Relaxed crystal structures

TlI (P63/mmc), relaxed in r2SCAN+rVV10:
{"group": "P6_3/mmc", "cell": {"a": 5.908, "c": 6.949}, "sites": [["Tl", "2c", "1/3", "2/3", 0.25], ["I", "2d", "1/3", "2/3", 0.75]]}

Cs2Tl3I7 (P4/mmm), relaxed in r2SCAN+rVV10:
{"group": "P4/mmm", "cell": {"a": 4.965, "c": 22.85}, "sites": [["Tl", "1c", 0.5, 0.5, 0], ["I", "1a", 0, 0, 0], ["Tl", "2g", 0, 0, 0.1475], ["I", "2h", 0.5, 0.5, 0.1547], ["I", "2g", 0, 0, 0.2924], ["Cs", "2h", 0.5, 0.5, 0.347], ["I", "2g", 0, 0, 0.4361]]}

CsTl2I4 (I4/mmm), relaxed in r2SCAN+rVV10:
{"group": "I4/mmm", "cell": {"a": 4.953, "c": 52.339}, "sites": [["I", "4e", 0, 0, 0.0278], ["I", "4e", 0, 0, 0.0906], ["Tl", "4e", 0, 0, 0.154], ["I", "4e", 0, 0, 0.2192], ["Tl", "4e", 0, 0, 0.2856], ["I", "4e", 0, 0, 0.3523], ["Cs", "4e", 0, 0, 0.4333]]}

Cs2Tl3I7 (Amm2), relaxed in r2SCAN+rVV10:
{"group": "Amm2", "cell": {"a": 5.114, "b": 4.799, "c": 44.64}, "sites": [["I", "2a", 0, 0, 0.0327], ["I", "2a", 0, 0, 0.9674], ["I", "2a", 0, 0, 0.1065], ["I", "2a", 0, 0, 0.8941], ["Tl", "2a", 0, 0, 0.1815], ["Tl", "2a", 0, 0, 0.8204], ["I", "2a", 0, 0, 0.2551], ["Cs", "2b", 0.5, 0, 0.5772], ["Cs", "2b", 0.5, 0, 0.4213], ["I", "2b", 0.5, 0, 0.683], ["I", "2b", 0.5, 0, 0.3319], ["Tl", "2b", 0.5, 0, 0.759]]}

Cs2Tl3I5Br2 (P4/mmm), relaxed in r2SCAN+rVV10:
{"group": "P4/mmm", "cell": {"a": 4.911, "c": 22.277}, "sites": [["Tl", "1c", 0.5, 0.5, 0], ["I", "1a", 0, 0, 0], ["Tl", "2g", 0, 0, 0.1537], ["I", "2h", 0.5, 0.5, 0.1584], ["Br", "2g", 0, 0, 0.2965], ["Cs", "2h", 0.5, 0.5, 0.3346], ["I", "2g", 0, 0, 0.4363]]}

Cs2Tl3I6Br (P4mm), relaxed in r2SCAN+rVV10:
{"group": "P4mm", "cell": {"a": 4.939, "c": 22.557}, "sites": [["I", "1a", 0, 0, 0], ["Tl", "1a", 0, 0, 0.1513], ["Br", "1a", 0, 0, 0.2917], ["I", "1a", 0, 0, 0.4302], ["I", "1a", 0, 0, 0.5577], ["I", "1a", 0, 0, 0.7028], ["Tl", "1a", 0, 0, 0.8502], ["Tl", "1b", 0.5, 0.5, 0.9969], ["I", "1b", 0.5, 0.5, 0.154], ["Cs", "1b", 0.5, 0.5, 0.3285], ["Cs", "1b", 0.5, 0.5, 0.6471], ["I", "1b", 0.5, 0.5, 0.8406]]}

Cs2Tl3I5Br2 (Amm2), relaxed in r2SCAN+rVV10:
{"group": "Amm2", "cell": {"a": 5.065, "b": 4.738, "c": 43.551}, "sites": [["I", "2a", 0, 0, 0.0327], ["I", "2a", 0, 0, 0.9675], ["Br", "2a", 0, 0, 0.1036], ["Br", "2a", 0, 0, 0.8954], ["Tl", "2a", 0, 0, 0.1771], ["Tl", "2a", 0, 0, 0.8232], ["I", "2a", 0, 0, 0.2529], ["Cs", "2b", 0.5, 0, 0.5856], ["Cs", "2b", 0.5, 0, 0.4172], ["I", "2b", 0.5, 0, 0.6784], ["I", "2b", 0.5, 0, 0.3308], ["Tl", "2b", 0.5, 0, 0.7582]]}

Cs2Tl3I5Br2 (Pmmm), relaxed in r2SCAN+rVV10:
{"group": "Pmmm", "cell": {"a": 4.3, "b": 5.678, "c": 20.483}, "sites": [["I", "1a", 0, 0, 0], ["Tl", "1f", 0.5, 0.5, 0], ["I", "2r", 0, 0.5, 0.147], ["Tl", "2s", 0.5, 0, 0.1444], ["Br", "2q", 0, 0, 0.2798], ["Cs", "2t", 0.5, 0.5, 0.3141], ["I", "2q", 0, 0, 0.4311]]}
